Relaxed structures from a DFT study of the aqueous cleavage of the Ge-O bond of Ge(OH)3-OH by HF with H3O⁺; 3 further explicit waters, its parts already together

They can include metastable forms and fragments. Learned potentials proposed many of the starting structures.

The reactants' complex (1 F, 1 Ge, 14 H and 8 O atoms, charge +1, singlet), relaxed in B3LYP-D4 in a continuum of water:
24
pbc="F F F"
O 0.84 -0.78 -3.672
Ge 0.322 -0.351 -2.039
O -0.507 1.222 -1.946
O -0.892 -1.414 -1.309
O 1.79 -0.425 -1.034
F 0.675 2.416 1.683
O -1.868 -0.623 1.129
O 1.84 0.282 1.516
O -1.33 1.864 0.513
O 0.244 -1.304 2.73
H 0.144 -0.65 -4.339
H -0.028 1.934 -2.404
H -0.644 -2.354 -1.334
H 2.599 -0.157 -1.505
H -0.427 2.14 1.059
H -0.592 -1.17 2.219
H -1.62 -1.005 0.252
H -2.786 -0.889 1.296
H 1.372 1.218 1.596
H 1.832 0.022 0.546
H -1.053 1.715 -0.437
H -1.615 0.948 0.836
H 1.24 -0.394 2.013
H 0.465 -2.244 2.631

The products' complex (1 F, 1 Ge, 14 H and 8 O atoms, charge +1, singlet), relaxed in B3LYP-D4 in a continuum of water:
24
pbc="F F F"
O -2.099 -1.385 -1.076
Ge -1.475 0.18 -1.54
O -2.461 0.745 -2.879
O 0.25 0.299 -1.888
O -0.692 -2.173 1.091
F -1.76 1.295 -0.18
O 1.477 2.414 -0.552
O 1.56 -1.422 -0.214
O -0.645 0.371 2.217
O 1.76 0.677 1.292
H -1.633 -1.749 -0.274
H -2.094 1.53 -3.321
H 0.776 -0.376 -1.382
H -0.925 -2.954 1.616
H -0.746 -1.398 1.694
H 1.7 1.44 0.595
H 2.307 2.699 -0.968
H 1.051 1.802 -1.195
H 2.264 -2.059 -0.411
H 0.832 -1.915 0.243
H -0.912 0.706 3.088
H -1.208 0.826 1.561
H 0.85 0.622 1.743
H 1.822 -0.176 0.74

An intermediate (1 F, 1 Ge, 14 H and 8 O atoms, charge +1, singlet), relaxed in B3LYP-D4 in a continuum of water:
24
pbc="F F F"
O 0.73 -1.506 0.397
Ge 1.535 -0.23 1.4
O 2.901 0.655 0.665
O 0.745 0.296 2.913
O 0.381 1.126 0.51
F 2.613 -1.469 2.234
O -1.712 -1.342 -0.352
O -1.54 -0.417 -2.702
O 0.633 1.176 -2.137
O -2.25 0.818 1.064
H -0.739 -1.456 -0.049
H 3.737 0.21 0.878
H 1.063 -0.238 3.659
H 0.466 1.167 -0.487
H -2.061 -0.573 0.192
H -1.671 -1.01 -1.339
H 0.645 2.066 -2.527
H -2.475 0.716 2.004
H -0.744 0.164 -2.633
H -1.327 -1.081 -3.377
H -0.587 1.073 0.732
H -2.877 1.47 0.71
H 1.052 -2.393 0.63
H 1.483 0.778 -2.387

An intermediate (1 F, 1 Ge, 14 H and 8 O atoms, charge +1, singlet), relaxed in B3LYP-D4 in a continuum of water:
24
pbc="F F F"
O 0.113 -0.92 -1.757
Ge 1.07 0.627 -1.572
O 2.49 1.021 -2.604
O 2.132 -0.219 -0.305
O 0.462 1.866 -0.367
F -0.072 1.399 -2.849
O -0.511 1.039 1.817
O 0.956 -1.092 1.845
O -2.729 -0.208 1.054
O -0.909 -1.986 0.302
H -0.57 -0.8 -2.437
H 2.204 1.51 -3.392
H 2.932 0.296 -0.123
H -0.144 2.488 -0.803
H -3.239 0.216 0.343
H -0.122 1.422 0.928
H -1.413 0.659 1.587
H 0.073 0.234 2.02
H 1.513 -1.512 2.518
H 1.539 -0.793 1.076
H -3.379 -0.462 1.73
H -1.686 -1.4 0.555
H -0.199 -1.805 1.005
H -0.511 -1.579 -0.57

An intermediate (1 F, 1 Ge, 14 H and 8 O atoms, charge +1, singlet), relaxed in B3LYP-D4 in a continuum of water:
24
pbc="F F F"
O 0.125 -0.783 -1.948
Ge 0.811 0.868 -1.709
O 2.318 1.33 -2.54
O 2.042 -0.018 -0.38
O 0.171 1.879 -0.37
F -0.294 1.613 -2.967
O -0.877 0.892 1.957
O 0.923 -1.073 1.75
O -2.717 -0.798 0.862
O -0.736 -2.159 0.064
H -0.559 -0.764 -2.639
H 2.118 1.855 -3.331
H 2.799 0.533 -0.117
H -0.469 2.52 -0.721
H -2.202 -0.119 1.367
H 0.323 -0.359 2.091
H -1 1.588 2.62
H -0.507 1.333 1.152
H 1.434 -1.424 2.496
H 1.654 -0.412 0.464
H -3.283 -1.243 1.512
H -1.606 -1.674 0.369
H -0.06 -1.93 0.778
H -0.408 -1.656 -0.761
